Relaxed structures from a DFT study of interstitial Cl in amorphous In-Ga-Zn oxide (In:Ga:Zn = 1:1:2)

They can include metastable forms and reference structures, such as a clean host or a free molecule. Learned potentials proposed many of the starting structures, and made any amorphous part.

A periodic cell (ClGa18In18O90Zn36, charge -1), relaxed in r2SCAN:
163
Lattice="12.8336 0 0 0 12.8336 0 0 0 12.8336" pbc="T T T"
O 3.051 7.229 0.015
Zn 4.898 7.927 0.071
O 7.823 9.364 0.063
Zn 5.673 12.426 0.124
O 11.45 5.367 0.156
O 8.105 5.944 0.165
Zn 11.86 1.687 0.533
O 7.543 12.726 0.679
Zn 8.111 7.646 1.039
O 10.08 1.242 1.091
Ga 8.296 1.674 1.08
O 3.697 2.022 1.104
O 0.64 7.098 1.13
O 10.123 7.86 1.22
O 12.559 12.746 1.226
O 0.857 2.426 1.303
Zn 3.077 11.188 1.258
Ga 2.134 1.066 1.357
Ga 2.251 6.234 1.42
O 1.606 10.046 1.355
O 9.937 10.7 1.368
Zn 7.943 10.848 1.387
O 5.598 4.582 1.464
O 4.858 11.519 1.594
In 11.619 6.543 1.945
O 5.422 7.748 1.882
Zn 4.166 3.499 2.214
In 10.776 12.44 2.252
O 2.605 4.764 2.53
Zn 10.419 9.238 2.587
O 7.959 2.263 2.784
Zn 0.761 3.65 2.789
In 6.308 5.965 2.804
O 2.424 0.06 2.909
O 7.952 7.175 2.898
Zn 1.116 8.752 2.872
O 2.606 7.44 2.96
O 7.096 10.545 3.089
O 12.26 5.075 3.249
O 12.041 8.428 3.203
Ga 4.32 8.076 3.3
Ga 5.364 11.077 3.309
Zn 1.005 11.773 3.481
O 9.179 12.486 3.609
Cl 11.634 1.993 3.661
Zn 6.571 2.887 3.916
O 11.98 11.79 3.896
O 4.664 2.739 4.011
O 4.231 9.769 3.972
Zn 3.713 0.864 4.199
O 4.816 6.554 4.319
O 9.403 9.425 4.268
Ga 8.428 10.985 4.294
In 9.192 1.609 4.426
O 1.193 10.058 4.396
O 7.027 4.825 4.487
In 2.871 5.591 4.487
Ga 8.442 7.848 4.518
O 5.223 12.438 4.541
O 1.185 3.665 4.745
Zn 12.004 9.661 4.786
O 9.741 6.567 4.972
Ga 12.7 4.979 5.053
Ga 8.755 5.049 5.31
O 1.123 6.357 5.268
Zn 2.832 10.006 5.394
O 7.191 1.546 5.513
O 9.268 3.357 5.528
Ga 11.662 12.562 5.591
O 7.021 7.902 5.662
O 3.069 1.451 5.913
O 7.694 11.365 5.944
Ga 6.447 12.76 5.905
O 10.208 0.732 6.089
Zn 1.281 2.209 6.055
O 11.09 10.88 6.17
O 0.401 0.399 6.33
In 4.419 2.917 6.259
O 3.794 4.969 6.258
In 6.034 5.933 6.255
O 12.162 8.306 6.294
O 2.794 8.305 6.451
O 11.728 5.04 6.591
Zn 10.825 6.829 6.594
Ga 1.046 7.645 6.552
O 2.899 11.511 6.647
Zn 7.845 2.86 6.877
Zn 7.063 9.351 6.94
O 8.061 5.516 6.974
O 6.125 3.739 7.106
Zn 9.398 11.378 7.168
O 5.191 9.756 7.379
Ga 1.401 12.211 7.54
Zn 11.871 9.826 7.56
O 5.678 12.668 7.592
O 1.376 3.393 7.714
Ga 4.153 8.266 7.738
Ga 4.356 11.37 7.696
O 8.727 9.676 7.785
Zn 10.4 1.539 7.86
Zn 2.831 4.701 7.936
O 5.331 6.89 8.009
O 0.678 10.664 8.139
Zn 12.49 4.142 8.161
O 0.754 7.039 8.255
O 8.98 2.876 8.449
O 3.934 2.989 8.425
O 10.104 6.806 8.447
O 10.229 12.475 8.498
In 8.933 5.048 8.799
O 11.771 2.38 8.94
O 1.648 0.409 9.106
Zn 2.276 2.285 9.083
In 5.703 3.575 9.253
O 11.497 9.204 9.339
O 3.271 8.502 9.351
In 9.294 8.741 9.489
O 4.034 11.618 9.517
O 2.927 5.629 9.611
Ga 2.003 7.206 9.566
O 6.719 1.813 9.723
In 11.829 7.112 9.682
Zn 6.202 6.839 9.831
In 5.811 12.825 9.793
O 7.076 5.025 9.878
Zn 12.797 1.092 10.014
O 12.379 5.086 9.984
Zn 0.238 10.335 9.984
O 7.263 8.46 10.079
Ga 10.5 12.101 10.225
In 8.545 2.4 10.571
Zn 11.384 3.521 10.611
Zn 3.602 9.996 10.576
O 9.623 4.282 10.718
O 12.288 12.133 10.744
Zn 2.812 0.065 10.861
O 2.464 2.107 11.027
O 0.789 7.34 10.964
O 9.577 10.658 10.985
O 6.822 11.465 11.005
O 9.551 0.657 11.06
O 10.158 7.569 11.109
O 1.774 10.261 11.236
O 4.956 3.808 11.349
Ga 6.729 9.637 11.375
O 4.725 0.445 11.562
O 12.443 2.29 11.634
In 3.619 5.466 11.551
O 5.446 6.488 11.639
Zn 8.423 12.157 11.843
Zn 0.181 5.634 11.94
O 4.958 9.546 11.868
Zn 4.184 2.227 12.081
Zn 9.788 5.792 12.105
Zn 1.315 3.045 12.26
In 6.644 4.674 12.398
O 12.272 9.648 12.381
O 7.699 2.745 12.516
In 10.261 9.267 12.457
O 1.895 4.86 12.592
In 1.293 8.6 12.588
In 0.398 11.462 12.644
O 2.223 12.588 12.822

A periodic cell (ClGa18In18O90Zn36, charge -1), relaxed in HSE06:
163
Lattice="12.8336 0 0 0 12.8336 0 0 0 12.8336" pbc="T T T"
O 3.043 7.223 0.003
O 2.229 12.583 0.002
O 8.1 5.939 0.142
Zn 4.891 7.927 0.055
O 7.811 9.37 0.051
O 11.45 5.375 0.156
Zn 5.609 12.619 0.303
Zn 11.877 1.665 0.54
O 7.522 12.733 0.658
Zn 8.124 7.637 1.022
O 10.078 1.216 1.067
Ga 8.311 1.678 1.073
O 3.766 1.987 1.101
O 0.643 7.084 1.106
O 10.131 7.859 1.216
O 12.542 12.72 1.221
O 0.904 2.41 1.299
O 1.619 10.022 1.334
Zn 3.071 11.176 1.256
Ga 2.183 1.066 1.363
Ga 2.257 6.243 1.417
O 9.921 10.695 1.377
Zn 7.924 10.841 1.382
O 5.621 4.584 1.488
O 4.826 11.554 1.66
In 11.632 6.549 1.929
O 5.392 7.743 1.878
Zn 4.183 3.491 2.215
In 10.763 12.431 2.246
O 2.623 4.774 2.525
Zn 10.407 9.23 2.591
O 7.96 2.239 2.78
Zn 0.759 3.648 2.777
In 6.292 5.985 2.814
O 2.421 0.091 2.931
O 7.926 7.195 2.892
Zn 1.117 8.777 2.866
O 2.594 7.444 2.955
O 7.088 10.575 3.096
O 12.272 5.094 3.237
O 12.045 8.439 3.19
Ga 4.304 8.077 3.297
Ga 5.358 11.074 3.353
Zn 0.993 11.823 3.509
Cl 11.597 2.019 3.594
O 9.189 12.486 3.618
Zn 6.593 2.892 3.928
O 11.968 11.816 3.898
O 4.681 2.736 4.015
O 4.229 9.758 3.988
Zn 3.732 0.867 4.223
O 4.805 6.563 4.314
O 9.38 9.425 4.261
Ga 8.427 10.993 4.297
In 9.2 1.605 4.424
O 1.197 10.088 4.386
O 7.015 4.846 4.486
In 2.879 5.598 4.474
Ga 8.427 7.85 4.514
O 5.225 12.428 4.584
O 1.166 3.645 4.729
Zn 12.025 9.662 4.786
Ga 12.709 4.971 5.038
O 9.72 6.573 4.976
Ga 8.742 5.056 5.301
O 1.142 6.335 5.273
Zn 2.821 10.009 5.41
O 7.207 1.533 5.515
O 9.245 3.364 5.494
Ga 11.655 12.558 5.6
O 7.019 7.891 5.669
O 3.083 1.471 5.929
Ga 6.462 12.758 5.932
O 7.708 11.367 5.952
O 10.24 0.769 6.08
Zn 1.286 2.207 6.056
O 3.787 4.973 6.242
O 11.092 10.875 6.172
O 0.411 0.382 6.313
In 4.413 2.941 6.253
In 6.042 5.935 6.264
O 12.176 8.295 6.285
O 2.781 8.308 6.462
O 11.741 5.038 6.574
Zn 10.824 6.815 6.594
Ga 1.048 7.62 6.553
O 2.899 11.508 6.675
Zn 7.844 2.873 6.861
O 8.057 5.495 6.973
Zn 7.055 9.331 6.961
O 6.114 3.738 7.097
Zn 9.4 11.34 7.192
O 5.183 9.761 7.404
Ga 1.395 12.214 7.545
Zn 11.891 9.809 7.553
O 5.686 12.663 7.612
O 1.38 3.394 7.717
Ga 4.145 8.27 7.74
Ga 4.359 11.38 7.716
O 8.728 9.641 7.797
Zn 10.385 1.533 7.875
Zn 2.831 4.707 7.935
O 5.324 6.896 7.997
Zn 12.495 4.141 8.158
O 0.664 10.681 8.152
O 0.75 7.032 8.256
O 3.941 3.02 8.426
O 8.959 2.872 8.451
O 10.104 6.778 8.455
O 10.223 12.465 8.504
In 8.926 5.035 8.797
O 11.767 2.382 8.941
O 1.635 0.42 9.1
Zn 2.299 2.271 9.065
In 5.712 3.568 9.245
O 3.256 8.505 9.345
O 11.496 9.182 9.329
In 9.302 8.731 9.502
O 4.024 11.644 9.534
O 2.925 5.647 9.611
Ga 1.991 7.212 9.565
O 6.699 1.813 9.745
In 11.822 7.104 9.682
Zn 6.207 6.825 9.832
In 5.825 12.811 9.812
O 7.072 5.015 9.85
Zn 12.787 1.091 10.018
O 12.374 5.092 9.987
Zn 0.217 10.342 9.991
O 7.287 8.423 10.089
Ga 10.484 12.106 10.235
In 8.526 2.403 10.572
Zn 11.387 3.521 10.604
Zn 3.599 9.996 10.572
O 9.615 4.263 10.707
O 6.913 11.401 10.81
O 12.272 12.137 10.756
Zn 2.828 0.062 10.867
O 9.51 0.654 11.043
O 2.48 2.088 11.024
O 0.78 7.349 10.957
O 9.603 10.649 11
O 10.171 7.577 11.112
O 1.767 10.261 11.241
O 4.963 3.823 11.349
Ga 6.738 9.637 11.344
In 3.618 5.468 11.538
O 4.764 0.435 11.589
O 12.443 2.293 11.642
O 5.439 6.473 11.641
O 4.974 9.541 11.843
Zn 8.373 12.145 11.808
Zn 0.19 5.644 11.947
Zn 4.192 2.233 12.053
Zn 9.789 5.781 12.095
Zn 1.32 3.033 12.251
In 6.633 4.671 12.422
O 12.275 9.655 12.392
O 7.697 2.752 12.521
In 10.271 9.271 12.463
O 1.907 4.85 12.573
In 1.284 8.597 12.579
In 0.404 11.459 12.645
